Relaxed structures from a DFT study of these cases:
- perovskite SrZrO3 with 6 Ba for Sr in 8 formula units; one quasi-random cell, stress-free
- perovskite BaZrO3; stress-free

They can include metastable forms, forms that only their symmetry keeps from distorting, and reference structures, such as a clean host or a free molecule. Many lattices were held, and may come from another functional. Learned potentials proposed many of the starting structures, and made any amorphous part.

A crystal, started in the perovskite structure (Ba3SrZr4O12), loosely relaxed in PBEsol with the lattice free:
{"group": "Pmma", "cell": {"a": 8.29, "b": 8.287, "c": 8.369}, "sites": [["Ba", "2e", 0.25, 0, 0.0007], ["Ba", "2e", 0.25, 0, 0.5039], ["Ba", "2f", 0.25, 0.5, 0.5044], ["O", "4g", 0, 0.2446, 0], ["O", "4h", 0, 0.2603, 0.5], ["O", "4i", 0.0324, 0, 0.2561], ["O", "4j", 0.0406, 0.5, 0.7646], ["O", "4k", 0.25, 0.2173, 0.7498], ["O", "4k", 0.25, 0.2906, 0.2433], ["Sr", "2f", 0.25, 0.5, 0.0013], ["Zr", "8l", 0.0001, 0.252, 0.2482]]}

A crystal, started in the perovskite structure (Ba3SrZr4O12), loosely relaxed in PBEsol with the lattice free:
{"group": "P-4m2", "cell": {"a": 8.289, "c": 8.368}, "sites": [["Ba", "1b", 0.5, 0.5, 0], ["Ba", "1c", 0.5, 0.5, 0.5], ["Ba", "2g", 0, 0.5, 0.4984], ["Ba", "2g", 0, 0.5, 0.9939], ["O", "4h", 0.2368, 0.2368, 0], ["O", "4i", 0.2544, 0.2544, 0.5], ["O", "4j", 0, 0.2059, 0.26], ["O", "4j", 0, 0.2855, 0.7428], ["O", "4k", 0.2173, 0.5, 0.243], ["O", "4k", 0.2797, 0.5, 0.7582], ["Sr", "1a", 0, 0, 0], ["Sr", "1d", 0, 0, 0.5], ["Zr", "8l", 0.2478, 0.248, 0.7499]]}

A crystal, started in the perovskite structure (Ba3SrZr4O12), relaxed in PBEsol with the lattice free:
{"group": "P2_1/m", "cell": {"a": 8.299, "b": 8.291, "c": 8.357, "beta": 90.12}, "sites": [["Ba", "2e", 0.0004, 0.75, 0.5034], ["Ba", "2e", 0.0006, 0.25, 0.9992], ["Ba", "2e", 0.4989, 0.25, 0.4952], ["O", "2e", 0.2182, 0.75, 0.7611], ["O", "2e", 0.2209, 0.25, 0.2616], ["O", "2e", 0.287, 0.25, 0.7426], ["O", "2e", 0.2891, 0.75, 0.2294], ["O", "4f", 0.0006, 0.5304, 0.255], ["O", "4f", 0.246, 0.0173, 0.9994], ["O", "4f", 0.2593, 0.5114, 0.4995], ["O", "4f", 0.4995, 0.5385, 0.7637], ["Sr", "2e", 0.4919, 0.25, 0.9992], ["Zr", "4f", 0.2516, 0.5002, 0.7515], ["Zr", "4f", 0.2523, 0.5005, 0.2478]]}

A crystal, started in the perovskite structure (Ba3SrZr4O12), relaxed in r2SCAN+rVV10 with the lattice free:
{"group": "P2_1/m", "cell": {"a": 8.325, "b": 8.324, "c": 8.387, "beta": 90.06}, "sites": [["Ba", "2e", 0, 0.75, 0.5029], ["Ba", "2e", 0.0003, 0.25, 0.9998], ["Ba", "2e", 0.4996, 0.25, 0.4966], ["O", "2e", 0.2222, 0.75, 0.7558], ["O", "2e", 0.2229, 0.25, 0.2547], ["O", "2e", 0.2849, 0.25, 0.7503], ["O", "2e", 0.2859, 0.75, 0.2373], ["O", "4f", 0.0002, 0.5275, 0.2536], ["O", "4f", 0.2481, 0.0077, 0.9998], ["O", "4f", 0.2576, 0.5051, 0.4998], ["O", "4f", 0.4998, 0.5353, 0.7619], ["Sr", "2e", 0.497, 0.25, 0.9998], ["Zr", "4f", 0.2519, 0.5, 0.7518], ["Zr", "4f", 0.2521, 0.5001, 0.248]]}

A crystal, started in the perovskite structure (Ba3SrZr4O12), relaxed in LDA with the lattice free:
{"group": "P2_1/m", "cell": {"a": 8.23, "b": 8.222, "c": 8.299, "beta": 90.16}, "sites": [["Ba", "2e", 0.0005, 0.75, 0.5036], ["Ba", "2e", 0.0005, 0.25, 0.9991], ["Ba", "2e", 0.4988, 0.25, 0.4946], ["O", "2e", 0.2156, 0.75, 0.7611], ["O", "2e", 0.219, 0.25, 0.2624], ["O", "2e", 0.2897, 0.25, 0.742], ["O", "2e", 0.2922, 0.75, 0.2278], ["O", "4f", 0.0007, 0.5325, 0.2555], ["O", "4f", 0.2452, 0.0191, 0.9993], ["O", "4f", 0.2602, 0.5119, 0.4994], ["O", "4f", 0.4994, 0.5415, 0.7651], ["Sr", "2e", 0.4903, 0.25, 0.9988], ["Zr", "4f", 0.2517, 0.5002, 0.7515], ["Zr", "4f", 0.2525, 0.5006, 0.2476]]}
